Relaxed point defects in Al2GeMgN4 (Pmn21)

Each is one defect in a periodic cell, named by the atoms that it adds and removes. Nearby atoms may have rearranged, and its site needn't be the most stable one. Unless it was free, the lattice is the bulk crystal's, which may come from another functional.

One N vacancy (Al16Ge8Mg8N31, charge +3), loosely relaxed in r2SCAN+rVV10:
63
Lattice="6.3817 5.4366 -5.0698 6.3817 -5.4366 -5.0698 -6.3817 5.4366 -5.0698" pbc="T T T"
N 6.381 4.371 -13.322
Al 4.766 3.622 -12.66
Al 7.953 3.592 -12.655
Ge 3.178 6.405 -12.656
N 3.199 1.045 -10.801
N 9.574 1.073 -10.788
N 1.496 3.621 -10.803
N 4.885 3.574 -10.785
N 7.865 3.57 -10.791
N 3.19 6.508 -10.787
N 1.485 9.012 -10.786
Al 1.55 1.813 -10.733
N 6.372 0.867 -10.599
Al 4.777 1.819 -10.167
Mg 3.199 4.548 -10.176
Al 7.969 1.816 -10.134
Ge 6.381 4.455 -10.126
Al 1.594 7.254 -10.139
Ge 0.012 9.906 -10.127
N -1.708 1.868 -8.255
N 4.591 1.874 -8.262
N 8.09 1.869 -8.261
N 0.014 4.349 -8.253
N 6.366 4.328 -8.256
N -1.709 7.308 -8.259
N 1.692 7.287 -8.255
N 6.376 -1.041 -8.243
N 3.184 -0.909 -8.082
N 9.586 -0.848 -8.07
N 3.201 4.593 -8.072
Al 4.83 -1.863 -7.588
Al 7.999 -1.745 -7.633
Mg -0.171 0.813 -7.567
Mg 6.42 0.931 -7.639
Al -1.602 3.605 -7.584
Al 4.766 3.64 -7.577
Al 7.978 3.61 -7.592
Ge -3.147 6.352 -7.624
Mg -0.026 6.385 -7.633
Ge 3.196 6.441 -7.586
Al 1.598 3.995 -7.452
Ge 3.468 0.75 -7.433
N 4.9 -1.855 -5.717
N 3.183 1.05 -5.666
N -1.483 3.577 -5.715
N 1.5 3.571 -5.683
N 4.894 3.584 -5.715
N 6.376 -4.569 -5.522
N 0.015 0.868 -5.517
N 6.371 0.871 -5.539
Al 4.783 -3.609 -5.057
Ge 6.379 -0.944 -5.07
Al -1.605 1.825 -5.074
Mg -3.198 4.518 -5.124
Mg 3.229 4.558 -5.064
Mg 3.178 -0.978 -5.05
Al 1.567 1.817 -5.006
Al 4.826 1.849 -5.042
Ge -0.034 4.495 -5.037
N -1.702 1.86 -3.2
N 1.686 1.855 -3.079
N 3.198 -0.886 -2.993
Mg -0.059 0.842 -2.637

One N vacancy (Al16Ge8Mg8N31, charge -3), loosely relaxed in r2SCAN+rVV10:
63
Lattice="6.3817 5.4366 -5.0698 6.3817 -5.4366 -5.0698 -6.3817 5.4366 -5.0698" pbc="T T T"
N 6.383 4.352 -13.324
Al 8.028 3.621 -12.687
Al 4.802 3.628 -12.641
Ge 3.199 6.374 -12.641
N 3.236 1.036 -11.052
N 7.83 3.544 -10.79
N 1.508 3.621 -10.836
N 4.873 3.617 -10.772
N 3.2 6.499 -10.765
N 1.505 9.01 -10.779
N 9.584 1.1 -10.744
N 6.36 0.893 -10.554
Al 1.693 1.791 -10.294
Al 4.696 1.82 -10.189
Al 7.957 1.817 -10.099
Ge 0.03 4.484 -10.118
Mg 3.177 4.524 -10.108
Ge 6.379 4.475 -10.104
Al 1.599 7.255 -10.115
Ge 0.019 9.918 -10.122
N 4.48 1.886 -8.315
N 6.381 -1.037 -8.227
N -1.648 1.816 -8.216
N 8.06 1.814 -8.216
N 6.385 4.313 -8.229
N 0.01 4.378 -8.228
N 1.68 7.244 -8.235
N -1.571 7.353 -8.2
N 3.255 -1.152 -8.059
N 9.597 -0.868 -8.079
Ge 2.493 1.432 -8.001
N 3.226 4.668 -8.029
Al 4.811 -1.86 -7.591
Al 7.98 -1.801 -7.628
Mg 0.094 0.845 -7.585
Mg 6.202 0.922 -7.647
Al -1.6 3.609 -7.595
Al 4.727 3.586 -7.606
Al 8.01 3.594 -7.591
Al 1.664 3.679 -7.561
Mg 0.011 6.332 -7.566
Ge 3.224 6.461 -7.569
N 4.964 -1.904 -5.698
N -1.483 3.579 -5.714
N 4.91 3.573 -5.727
N 1.49 3.662 -5.669
N 6.388 -4.577 -5.558
N -0.025 0.861 -5.503
N 6.408 0.871 -5.546
Mg 3.21 -0.924 -5.285
N 3.25 1.013 -5.11
Al 1.634 1.817 -5.147
Mg 3.22 4.539 -5.095
Al 4.833 -3.629 -5.034
Al -1.584 1.828 -5.038
Al 4.835 1.821 -5.008
Ge -0.018 4.503 -5.02
Mg -3.193 4.616 -4.994
N -1.628 1.806 -3.169
N 1.631 1.904 -3.182
N 3.199 -0.981 -3.063
Ge 3.221 0.932 -2.88
Mg 0.033 0.857 -2.576

One N vacancy (Al16Ge8Mg8N31, charge +2, atomic moments summing to 0.5 μB), loosely relaxed in r2SCAN+rVV10:
63
Lattice="6.3817 5.4366 -5.0698 6.3817 -5.4366 -5.0698 -6.3817 5.4366 -5.0698" pbc="T T T"
N 6.384 4.378 -13.32
Al 4.776 3.621 -12.667
Al 7.965 3.6 -12.659
Ge 3.186 6.395 -12.654
N 3.209 1.04 -10.799
N 9.575 1.069 -10.783
N 1.502 3.611 -10.789
N 4.89 3.575 -10.79
N 7.865 3.568 -10.788
N 3.195 6.505 -10.784
N 1.492 9.013 -10.79
N 6.375 0.869 -10.596
Al 1.566 1.805 -10.623
Mg 3.207 4.546 -10.17
Al 4.784 1.822 -10.148
Al 7.97 1.815 -10.128
Ge -0.002 4.489 -10.134
Ge 6.383 4.463 -10.129
Al 1.594 7.253 -10.14
Ge 0.012 9.9 -10.124
N 4.605 1.871 -8.258
N 8.084 1.856 -8.25
N 6.374 4.344 -8.255
N -1.699 7.299 -8.263
N 1.693 7.289 -8.256
N 6.379 -1.052 -8.243
N -1.693 1.855 -8.248
N 0.021 4.334 -8.248
N 3.174 -0.881 -8.059
N 9.583 -0.858 -8.07
N 3.203 4.584 -8.066
Al 4.798 -1.821 -7.588
Al 7.995 -1.763 -7.624
Mg -0.061 0.862 -7.597
Mg 6.375 0.92 -7.635
Al -1.604 3.603 -7.589
Al 4.778 3.627 -7.586
Al 7.984 3.611 -7.599
Ge -3.15 6.356 -7.624
Mg -0.01 6.361 -7.631
Ge 3.189 6.428 -7.584
Ge 3.223 0.9 -7.53
Al 1.615 3.854 -7.491
N 4.906 -1.862 -5.713
N 3.179 1.065 -5.673
N -1.484 3.58 -5.716
N 1.496 3.57 -5.681
N 4.898 3.581 -5.717
N 6.378 -4.573 -5.52
N 0.013 0.871 -5.514
N 6.379 0.866 -5.533
Al 4.783 -3.611 -5.054
Mg 3.186 -0.939 -5.099
Al -1.599 1.826 -5.069
Al 4.809 1.83 -5.064
Mg -3.194 4.517 -5.094
Mg 3.22 4.548 -5.075
Al 1.58 1.814 -5.006
Ge -0.024 4.494 -5.04
N -1.708 1.873 -3.19
N 1.692 1.854 -3.088
N 3.202 -0.884 -3.012
Mg -0.052 0.865 -2.623

One N vacancy (Al16Ge8Mg8N31, charge -4, atomic moments summing to 0.5 μB), loosely relaxed in r2SCAN+rVV10:
63
Lattice="6.3817 5.4366 -5.0698 6.3817 -5.4366 -5.0698 -6.3817 5.4366 -5.0698" pbc="T T T"
N 6.378 4.365 -13.32
Al 8.018 3.635 -12.678
Al 4.796 3.637 -12.645
Ge 3.182 6.37 -12.643
N 3.227 1.055 -11.043
N 7.819 3.543 -10.786
N 1.506 3.613 -10.825
N 4.869 3.622 -10.78
N 3.191 6.489 -10.763
N 1.512 9.016 -10.772
N 9.58 1.102 -10.747
N 6.38 0.874 -10.588
Al 1.683 1.792 -10.195
Al 4.725 1.819 -10.183
Al 7.952 1.815 -10.102
Ge 0.028 4.482 -10.11
Mg 3.174 4.507 -10.09
Ge 6.37 4.482 -10.1
Al 1.601 7.26 -10.114
Ge 0.017 9.923 -10.12
N 4.682 1.895 -8.34
N 6.387 -1.051 -8.23
N -1.7 1.824 -8.222
N 8.06 1.821 -8.219
N -0.016 4.415 -8.232
N 6.4 4.351 -8.224
N 1.684 7.263 -8.24
N -1.567 7.365 -8.202
N 9.585 -0.87 -8.09
N 3.258 -1.143 -8.01
Ge 2.473 1.423 -7.975
N 3.214 4.647 -8.018
Al 4.817 -1.869 -7.588
Al 7.983 -1.82 -7.622
Mg 0.06 0.905 -7.616
Mg 6.265 0.907 -7.639
Al -1.606 3.612 -7.593
Al 1.62 3.598 -7.585
Al 4.746 3.565 -7.613
Al 8.008 3.603 -7.591
Mg 0.017 6.343 -7.58
Ge 3.215 6.445 -7.572
N 4.969 -1.909 -5.699
N -1.504 3.582 -5.705
N 4.915 3.569 -5.725
N 1.481 3.651 -5.678
N 6.375 -4.584 -5.566
N -0.041 0.855 -5.507
N 6.416 0.87 -5.542
Mg 3.21 -0.934 -5.306
Al 1.636 1.805 -5.193
N 3.258 0.995 -5.079
Mg 3.21 4.529 -5.129
Al 4.83 -3.631 -5.03
Al -1.589 1.823 -5.042
Al 4.839 1.821 -5.012
Ge -0.017 4.495 -5.03
Mg -3.2 4.65 -4.958
N -1.636 1.8 -3.173
N 1.626 1.908 -3.212
N 3.195 -0.978 -3.063
Ge 3.216 0.942 -2.887
Mg 0.041 0.874 -2.574

One Mg vacancy (Al16Ge8Mg7N32, charge -1, atomic moments summing to 0.7 μB), relaxed in r2SCAN+rVV10:
63
Lattice="6.3817 5.4366 -5.0698 6.3817 -5.4366 -5.0698 -6.3817 5.4366 -5.0698" pbc="T T T"
N 6.384 4.281 -13.362
Al 4.811 3.645 -12.68
Al 7.957 3.643 -12.68
Ge 3.221 6.37 -12.652
N 3.188 1.062 -10.785
N 9.581 1.061 -10.786
N 1.483 3.583 -10.791
N 4.894 3.573 -10.794
N 7.875 3.573 -10.794
N 3.198 6.499 -10.781
N 1.494 9.013 -10.8
N 6.384 0.875 -10.6
Al 1.558 1.801 -10.164
Mg 3.196 4.523 -10.167
Al 4.785 1.823 -10.14
Al 7.985 1.822 -10.14
Ge 0.002 4.493 -10.125
Ge 6.385 4.499 -10.148
Al 1.597 7.268 -10.13
Ge 0.002 9.929 -10.106
N 4.662 1.849 -8.254
N 8.104 1.848 -8.254
N -1.781 1.925 -8.312
N 1.79 1.926 -8.313
N 6.384 4.317 -8.256
N -1.71 7.298 -8.25
N 1.715 7.297 -8.251
N 6.384 -1.059 -8.248
N 0.002 4.401 -8.247
N 3.192 -0.873 -8.073
N 9.576 -0.872 -8.073
N 3.19 4.569 -8.07
Al 4.78 -1.817 -7.601
Al 7.988 -1.815 -7.6
Ge 3.168 0.93 -7.58
Mg 6.384 0.909 -7.633
Al -1.579 3.626 -7.592
Al 1.583 3.629 -7.591
Al 4.781 3.614 -7.599
Al 7.987 3.613 -7.599
Ge -3.189 6.395 -7.593
Mg 0.002 6.376 -7.638
Ge 3.195 6.395 -7.593
N 4.904 -1.854 -5.722
N 3.189 1.062 -5.71
N -1.484 3.582 -5.715
N 1.49 3.582 -5.715
N 4.892 3.577 -5.73
N 6.384 -4.58 -5.612
N 6.384 0.878 -5.535
N 0.004 0.873 -5.357
Al 4.828 -3.635 -5.09
Mg 3.191 -0.915 -5.095
Al -1.566 1.807 -5.076
Al 1.572 1.807 -5.074
Al 4.79 1.832 -5.059
Mg -3.195 4.528 -5.104
Ge 0.002 4.486 -5.056
Mg 3.2 4.528 -5.103
N -1.72 1.878 -3.182
N 1.725 1.88 -3.181
N 3.195 -0.866 -2.998
Mg 0.003 0.885 -2.675

One Al vacancy (Al15Ge8Mg8N32, charge -2, atomic moments summing to 0.7 μB), loosely relaxed in r2SCAN+rVV10:
63
Lattice="6.3817 5.4366 -5.0698 6.3817 -5.4366 -5.0698 -6.3817 5.4366 -5.0698" pbc="T T T"
N 6.383 4.327 -13.322
Al 4.776 3.609 -12.673
Al 7.981 3.611 -12.672
Ge 3.188 6.382 -12.654
N 3.365 0.97 -10.802
N 9.536 1.09 -10.793
N 4.911 3.585 -10.79
N 7.869 3.581 -10.789
N 1.513 3.784 -10.841
N 3.204 6.509 -10.779
N 1.467 8.995 -10.796
N 6.42 0.878 -10.617
Al 4.806 1.809 -10.151
Mg 3.191 4.5 -10.161
Al 7.966 1.826 -10.129
Ge 0.024 4.467 -10.145
Ge 6.385 4.508 -10.138
Al 1.578 7.24 -10.145
N 6.379 -1.065 -8.273
N -1.738 1.888 -8.252
N 4.712 1.857 -8.26
N 6.385 4.392 -8.258
N -1.722 7.303 -8.266
N 1.712 7.291 -8.262
N 8.077 1.857 -8.245
N -0.016 4.385 -8.247
N 3.198 -0.89 -8.071
N 9.59 -0.862 -8.105
N 3.208 4.581 -8.064
N 1.716 1.868 -8.028
Mg -0.018 0.894 -7.796
Al 4.796 -1.83 -7.606
Al 7.987 -1.821 -7.569
Ge 3.241 0.93 -7.608
Mg 6.396 0.886 -7.602
Al -1.619 3.637 -7.596
Al 4.793 3.617 -7.598
Al 7.979 3.625 -7.601
Al 1.598 3.668 -7.622
Mg -0.02 6.357 -7.65
Ge 3.209 6.402 -7.593
Ge -3.2 6.401 -7.526
N 4.886 -1.861 -5.727
N 3.189 1.036 -5.721
N 4.864 3.52 -5.736
N -1.49 3.572 -5.72
N 1.491 3.592 -5.73
N 0.004 0.875 -5.597
N 6.181 -4.671 -5.524
N 6.347 0.89 -5.512
Al 4.782 -3.628 -5.068
Mg 3.194 -0.916 -5.096
Al -1.572 1.816 -5.081
Al 1.59 1.818 -5.086
Al 4.77 1.804 -5.058
Ge -0.007 4.496 -5.073
Mg 3.21 4.548 -5.126
Ge 6.342 4.474 -5.075
Mg -3.228 4.555 -5.104
N -1.678 1.852 -3.196
N 1.707 1.866 -3.201
N 3.173 -0.869 -3.017
Mg 0.044 0.934 -2.441

One Ge vacancy (Al16Ge7Mg8N32, charge -4), loosely relaxed in r2SCAN+rVV10:
63
Lattice="6.3817 5.4366 -5.0698 6.3817 -5.4366 -5.0698 -6.3817 5.4366 -5.0698" pbc="T T T"
N 6.385 4.352 -13.297
Al 4.755 3.626 -12.639
Al 8.015 3.627 -12.639
N 1.636 3.472 -10.89
N 3.228 1.01 -10.764
N 9.542 1.01 -10.764
N 4.888 3.599 -10.759
N 7.882 3.599 -10.759
N 3.188 6.509 -10.795
N 1.523 9.075 -10.796
N 6.386 0.908 -10.67
Al 1.603 1.877 -10.15
Mg 3.079 4.53 -10.174
Al 4.816 1.807 -10.145
Al 7.955 1.807 -10.145
Ge 6.385 4.493 -10.123
Al 1.58 7.288 -10.143
Ge 0.003 9.907 -10.118
N 6.385 -1.078 -8.342
N -1.725 1.849 -8.253
N 1.731 1.849 -8.252
N -1.762 7.34 -8.25
N 4.718 1.848 -8.247
N 8.052 1.848 -8.247
N 6.385 4.388 -8.241
N 1.769 7.34 -8.25
N 3.187 -0.854 -8.097
N 9.583 -0.855 -8.097
N 3.204 4.56 -8.069
Mg 0.003 6.284 -7.991
N 0.004 4.357 -7.911
Mg 0.003 0.932 -7.693
Al 4.811 -1.843 -7.581
Al 7.959 -1.844 -7.581
Ge 3.212 0.95 -7.6
Ge 9.557 0.949 -7.6
Al -1.569 3.624 -7.607
Al 1.576 3.625 -7.606
Al 4.784 3.615 -7.602
Al 7.986 3.615 -7.602
Ge -3.199 6.383 -7.57
Ge 3.205 6.383 -7.57
Mg 6.385 0.794 -7.427
N 4.754 -1.964 -5.82
N 3.201 1.072 -5.725
N -1.535 3.532 -5.689
N 1.541 3.532 -5.688
N 4.866 3.638 -5.726
N 0.004 0.862 -5.578
N 6.385 -4.586 -5.483
N 6.386 1.103 -5.431
Ge 0.003 4.488 -5.2
Al 4.784 -3.56 -5.081
Mg 3.308 -0.907 -5.105
Al -1.593 1.796 -5.072
Al 1.6 1.796 -5.072
Al 4.809 1.85 -5.073
Mg -3.17 4.524 -5.083
Mg 3.177 4.524 -5.083
N -1.68 1.802 -3.212
N 1.687 1.802 -3.212
N 3.184 -0.877 -3
Mg 0.003 0.924 -2.498

One Ge vacancy (Al16Ge7Mg8N32, charge -3, atomic moments summing to 0.7 μB), relaxed in r2SCAN+rVV10:
63
Lattice="6.3817 5.4366 -5.0698 6.3817 -5.4366 -5.0698 -6.3817 5.4366 -5.0698" pbc="T T T"
N 6.385 4.358 -13.299
Al 4.765 3.621 -12.643
Al 8.005 3.621 -12.643
N 1.546 3.463 -10.891
N 3.21 1.05 -10.77
N 9.562 1.052 -10.77
N 4.871 3.604 -10.76
N 7.899 3.604 -10.76
N 3.185 6.506 -10.789
N 1.527 9.08 -10.794
N 6.386 0.905 -10.667
Mg 3.055 4.539 -10.164
Al 1.577 1.835 -10.127
Al 4.819 1.813 -10.145
Al 7.952 1.813 -10.145
Ge 6.385 4.491 -10.123
Al 1.578 7.293 -10.147
Ge 0.003 9.899 -10.118
N 6.385 -1.057 -8.336
N -1.755 7.336 -8.253
N 1.762 7.336 -8.253
N -1.723 1.842 -8.244
N 1.729 1.842 -8.245
N 4.712 1.85 -8.25
N 8.059 1.851 -8.249
N 6.385 4.378 -8.244
N 3.2 -0.867 -8.071
N 9.569 -0.867 -8.072
N 3.194 4.557 -8.068
N 0.003 4.329 -7.975
Mg 0.003 6.26 -8.037
Mg 0.004 0.927 -7.664
Al 4.827 -1.842 -7.629
Al 7.943 -1.842 -7.627
Ge 9.554 0.95 -7.591
Ge 3.216 0.95 -7.592
Al -1.562 3.621 -7.588
Al 1.568 3.621 -7.59
Al 4.781 3.616 -7.602
Al 7.99 3.617 -7.602
Ge -3.191 6.381 -7.581
Ge 3.198 6.38 -7.581
Mg 6.385 0.831 -7.445
N 4.838 -1.976 -5.822
N 3.204 1.07 -5.72
N -1.531 3.543 -5.675
N 1.539 3.543 -5.676
N 4.862 3.644 -5.724
N 0.004 0.864 -5.563
N 6.386 -4.596 -5.494
N 6.385 1.092 -5.439
Ge 0.004 4.498 -5.186
Al 4.812 -3.603 -5.056
Mg 3.331 -0.896 -5.094
Al -1.594 1.797 -5.068
Al 1.602 1.798 -5.069
Al 4.81 1.857 -5.077
Mg -3.172 4.542 -5.08
Mg 3.179 4.542 -5.08
N -1.681 1.807 -3.203
N 1.689 1.807 -3.203
N 3.194 -0.879 -2.998
Mg 0.004 0.904 -2.514

One interstitial N atom (Al16Ge8Mg8N33, charge +1, atomic moments summing to 1.4 μB), relaxed in r2SCAN+rVV10:
65
Lattice="6.3817 5.4366 -5.0698 6.3817 -5.4366 -5.0698 -6.3817 5.4366 -5.0698" pbc="T T T"
N 6.341 4.426 -13.357
Al 4.792 3.606 -12.721
Al 7.927 3.717 -12.678
N 4.951 3.533 -10.865
N 3.169 1.085 -10.789
N 9.542 1.096 -10.753
N 1.444 3.585 -10.801
N 7.865 3.599 -10.806
N 3.154 6.526 -10.8
N 1.462 9.036 -10.804
N 6.374 0.864 -10.628
Mg 3.212 4.512 -10.537
Al 4.788 1.807 -10.159
Al 1.568 1.836 -10.145
Al 7.925 1.847 -10.125
Ge 6.375 4.487 -10.15
Al 1.556 7.281 -10.15
N 3.726 4.351 -8.521
N 6.356 -1.081 -8.262
N 4.72 1.776 -8.265
N -1.732 1.878 -8.259
N 1.68 1.885 -8.255
N 8.06 1.869 -8.255
N -0.117 4.387 -8.261
N 6.47 4.374 -8.277
N -1.74 7.3 -8.283
N 1.604 7.421 -8.27
N 3.16 -0.835 -8.081
N 9.547 -0.872 -8.029
N 2.675 4.842 -7.981
Mg -0.044 6.36 -7.652
Al 4.752 -1.779 -7.607
Al 7.933 -1.842 -7.616
Mg 6.409 0.844 -7.623
Mg -0.045 0.917 -7.637
Ge 3.176 0.975 -7.594
Ge 9.549 0.976 -7.612
Al 5.059 3.446 -7.582
Al -1.673 3.632 -7.594
Al 8.024 3.632 -7.605
Al 1.343 3.552 -7.539
Ge 3.075 6.668 -7.517
N 4.867 -1.841 -5.736
N 3.163 1.082 -5.725
N -1.523 3.582 -5.716
N 1.442 3.567 -5.695
N 4.875 3.588 -5.748
N 6.356 -4.541 -5.555
N -0.04 0.876 -5.531
N 6.36 0.878 -5.534
Al 4.784 -3.589 -5.063
Mg 3.174 -0.888 -5.106
Ge 6.348 -0.942 -5.063
Al -1.632 1.821 -5.07
Al 1.56 1.805 -5.055
Al 4.762 1.817 -5.075
Ge -0.043 4.495 -5.057
Mg 3.158 4.532 -5.096
Ge 6.367 4.52 -5.083
Mg -3.22 4.552 -5.1
N -1.761 1.878 -3.18
N 1.67 1.851 -3.185
N 3.176 -0.845 -3.013
Mg -0.043 0.9 -2.581
Ge 3.165 0.966 -2.526

One interstitial N atom (Al16Ge8Mg8N33, charge +3), loosely relaxed in r2SCAN+rVV10:
65
Lattice="6.3817 5.4366 -5.0698 6.3817 -5.4366 -5.0698 -6.3817 5.4366 -5.0698" pbc="T T T"
N 6.367 4.377 -13.306
Al 4.764 3.64 -12.667
Al 7.923 3.607 -12.618
Ge 3.181 6.4 -12.633
N 3.533 0.924 -10.87
N 9.553 1.069 -10.794
N 1.48 3.565 -10.759
N 4.885 3.585 -10.784
N 7.832 3.559 -10.76
N 3.187 6.533 -10.757
N 1.45 9.016 -10.798
N 6.434 0.857 -10.591
N 2.61 0.576 -10.271
Al 8.008 1.811 -10.107
Ge -0.018 4.517 -10.104
Mg 3.181 4.544 -10.148
Ge 6.385 4.507 -10.099
Al 1.546 7.212 -10.143
Ge -0.029 9.92 -10.103
Al 5.098 1.953 -10.006
Al 1.179 1.975 -9.923
N -1.662 7.316 -8.283
N 1.707 7.33 -8.275
N 6.39 -1.07 -8.224
N -1.713 1.86 -8.232
N 1.673 1.878 -8.16
N 4.66 1.867 -8.226
N 8.08 1.865 -8.234
N 0.003 4.382 -8.238
N 6.363 4.379 -8.238
N 3.182 4.594 -8.063
N 3.181 -0.869 -7.955
N 9.564 -0.86 -8.034
Al 7.991 -1.807 -7.575
Mg -0.049 0.877 -7.573
Mg 6.396 0.889 -7.617
Al -1.582 3.611 -7.588
Al 7.955 3.618 -7.606
Al 1.609 3.68 -7.554
Al 4.757 3.66 -7.58
Mg 0.026 6.348 -7.62
Ge 3.185 6.413 -7.596
Al 4.828 -1.829 -7.543
Ge 3.184 0.961 -7.541
N 4.912 -1.872 -5.683
N 3.189 1.074 -5.654
N -1.463 3.57 -5.713
N 1.489 3.6 -5.693
N 4.881 3.598 -5.715
N 6.366 0.866 -5.551
N 6.281 -4.575 -5.521
N 0.012 0.864 -5.519
Mg 3.181 -0.957 -5.194
Al -1.554 1.78 -5.063
Al 1.557 1.853 -5.091
Al 4.826 1.854 -5.116
Mg 3.186 4.55 -5.071
Al 4.708 -3.619 -5.036
Ge 0.005 4.48 -5.022
Mg -3.191 3.936 -4.817
N -1.717 1.894 -3.195
N 1.683 1.861 -3.173
N 3.191 -0.895 -3.039
Ge 3.211 0.915 -3.014
Mg -0.031 0.909 -2.548

One interstitial N atom (Al16Ge8Mg8N33, charge -1), loosely relaxed in r2SCAN+rVV10:
65
Lattice="6.3817 5.4366 -5.0698 6.3817 -5.4366 -5.0698 -6.3817 5.4366 -5.0698" pbc="T T T"
N 6.299 4.296 -13.321
Al 4.719 3.624 -12.659
Al 7.981 3.686 -12.68
N 3.178 1.116 -10.828
N 9.559 1.115 -10.771
N 1.479 3.612 -10.837
N 4.86 3.607 -10.774
N 7.848 3.609 -10.792
N 3.168 6.521 -10.769
N 1.478 9.044 -10.772
N 6.358 0.91 -10.584
Al 1.53 1.821 -10.126
Al 4.752 1.846 -10.134
Al 7.952 1.854 -10.128
Ge 0.02 4.513 -10.095
Mg 3.15 4.545 -10.147
Ge 6.361 4.504 -10.127
Al 1.575 7.287 -10.119
Ge -0.027 9.934 -10.113
N 1.783 0.912 -8.407
N 1.158 2.279 -8.377
N 6.356 4.358 -8.254
N -1.752 7.33 -8.264
N 6.383 -1.042 -8.242
N -1.762 1.875 -8.229
N 4.653 1.871 -8.249
N 8.051 1.885 -8.246
N -0.077 4.561 -8.217
N 1.703 7.337 -8.243
N 9.551 -0.836 -8.08
N 3.327 -1.048 -8.004
N 3.165 4.617 -8.043
Al 4.87 -1.901 -7.551
Al 7.978 -1.799 -7.621
Mg -0.07 0.869 -7.629
Mg 6.373 0.926 -7.631
Ge 9.531 0.977 -7.578
Al -1.606 3.65 -7.597
Al 4.741 3.631 -7.592
Al 7.963 3.636 -7.583
Ge 3.193 6.441 -7.581
Mg -0.035 6.475 -7.612
Ge 3.329 0.766 -7.538
Al 1.517 3.802 -7.544
N 4.928 -1.861 -5.67
N 3.198 1.062 -5.694
N -1.52 3.613 -5.709
N 1.476 3.637 -5.677
N 4.869 3.586 -5.726
N 6.326 -4.586 -5.587
N -0.019 0.89 -5.538
N 6.374 0.903 -5.541
Mg 3.196 -0.925 -5.092
Al -1.606 1.845 -5.067
Al 1.578 1.843 -5.098
Al 4.787 1.843 -5.055
Mg 3.191 4.573 -5.1
Al 4.803 -3.612 -5.028
Ge -0.037 4.518 -5.04
Mg -3.232 4.609 -5.029
N -1.667 1.82 -3.189
N 1.681 1.876 -3.214
N 3.159 -0.86 -3.003
Mg 0.009 0.877 -2.581
Ge 3.166 0.965 -2.542

One interstitial N atom (Al16Ge8Mg8N33, charge -3), relaxed in r2SCAN+rVV10:
65
Lattice="6.3817 5.4366 -5.0698 6.3817 -5.4366 -5.0698 -6.3817 5.4366 -5.0698" pbc="T T T"
N 6.375 4.348 -13.331
Al 4.809 3.604 -12.682
Al 7.982 3.626 -12.684
N 1.615 3.603 -10.776
N 4.894 3.614 -10.785
N 7.827 3.627 -10.81
N 3.207 6.556 -10.809
N 1.461 9.045 -10.784
N 3.288 1.065 -10.723
N 9.376 1.266 -10.708
N 6.361 0.889 -10.577
N 0.331 1.022 -10.158
Ge 6.382 4.562 -10.152
Al 4.833 1.873 -10.07
Al 7.856 1.909 -10.075
Ge 0.072 4.38 -10.099
Mg 3.241 4.62 -10.133
Al 1.598 7.284 -10.104
Al 1.823 1.919 -9.972
N -1.711 1.856 -8.282
N 6.451 4.394 -8.308
N 6.422 -1.025 -8.207
N 4.745 1.942 -8.196
N 8.056 1.876 -8.202
N 0.035 4.325 -8.211
N 1.769 7.311 -8.245
N 9.603 -0.866 -8.093
N 1.871 1.94 -8.087
N 3.145 4.603 -8.095
N -1.666 7.222 -8.142
N 3.228 -0.835 -8.031
Mg 0.09 0.935 -7.865
Al 4.815 -1.81 -7.596
Al 8.033 -1.816 -7.592
Ge 9.583 0.965 -7.62
Al -1.575 3.589 -7.592
Al 7.981 3.634 -7.576
Mg 0.089 6.328 -7.604
Mg 6.384 0.949 -7.53
Ge 3.309 0.987 -7.484
Al 1.66 3.662 -7.513
Ge -3.178 6.364 -7.522
Ge 3.316 6.392 -7.465
Al 4.821 3.83 -7.397
N 4.937 5.489 -6.321
N 4.971 -1.942 -5.725
N -1.457 3.629 -5.713
N 0.02 0.933 -5.612
N 3.207 0.926 -5.605
N 4.921 3.234 -5.597
N 1.547 3.614 -5.636
N 6.433 0.764 -5.45
Al 4.861 -3.818 -5.163
Mg 3.353 4.613 -5.17
Mg 3.218 -1.062 -5.087
Al -1.561 1.859 -5.095
Mg -3.209 4.542 -5.06
Ge 6.259 4.564 -5.137
Al 1.624 1.805 -5.042
Ge 0.036 4.516 -5.017
Al 4.817 1.619 -4.929
N -1.677 1.937 -3.252
N 1.713 1.84 -3.136
N 3.217 -0.891 -2.968
Mg -0.023 0.906 -2.384

One interstitial N atom (Al16Ge8Mg8N33, charge +2, atomic moments summing to 0.7 μB), loosely relaxed in r2SCAN+rVV10:
65
Lattice="6.3817 5.4366 -5.0698 6.3817 -5.4366 -5.0698 -6.3817 5.4366 -5.0698" pbc="T T T"
N 6.329 4.414 -13.347
Al 4.784 3.61 -12.703
Al 7.921 3.72 -12.68
N 3.165 1.087 -10.787
N 9.538 1.07 -10.775
N 1.43 3.581 -10.799
N 4.913 3.564 -10.799
N 7.848 3.593 -10.809
N 3.152 6.544 -10.799
N 1.459 9.042 -10.806
N 6.364 0.876 -10.627
Mg 3.166 4.541 -10.65
Al 1.548 7.291 -10.161
Al 1.565 1.829 -10.145
Al 4.776 1.8 -10.147
Al 7.914 1.845 -10.13
Ge 6.383 4.506 -10.138
N 3.752 4.359 -8.453
N 6.358 -1.085 -8.277
N 4.714 1.77 -8.257
N -1.731 1.881 -8.268
N 1.68 1.866 -8.257
N 8.058 1.875 -8.262
N -0.104 4.392 -8.269
N 6.473 4.38 -8.27
N -1.739 7.311 -8.264
N 1.602 7.409 -8.277
N 3.157 -0.843 -8.084
N 9.54 -0.866 -7.993
N 2.712 4.797 -8.04
Al 7.918 -1.853 -7.62
Al 4.756 -1.77 -7.614
Mg 6.419 0.826 -7.628
Mg -0.052 0.903 -7.64
Ge 3.171 0.96 -7.581
Ge 9.548 1 -7.615
Al -1.672 3.639 -7.603
Al 8.038 3.641 -7.606
Mg -0.048 6.361 -7.647
Al 5.143 3.386 -7.545
Al 1.301 3.5 -7.541
Ge 3.09 6.735 -7.52
N 4.857 -1.847 -5.744
N 3.168 1.08 -5.718
N -1.511 3.587 -5.728
N 1.462 3.585 -5.714
N 4.873 3.587 -5.743
N 6.355 -4.546 -5.549
N -0.035 0.885 -5.535
N 6.358 0.876 -5.537
Al 4.79 -3.592 -5.069
Mg 3.167 -0.891 -5.109
Ge 6.332 -0.943 -5.072
Al -1.624 1.832 -5.082
Al 1.568 1.806 -5.057
Al 4.763 1.81 -5.06
Ge -0.041 4.507 -5.069
Mg 3.167 4.522 -5.056
Ge 6.369 4.52 -5.075
Mg -3.216 4.552 -5.105
N -1.746 1.881 -3.19
N 1.673 1.852 -3.189
N 3.181 -0.839 -3.016
Mg -0.033 0.906 -2.57
Ge 3.164 0.967 -2.522
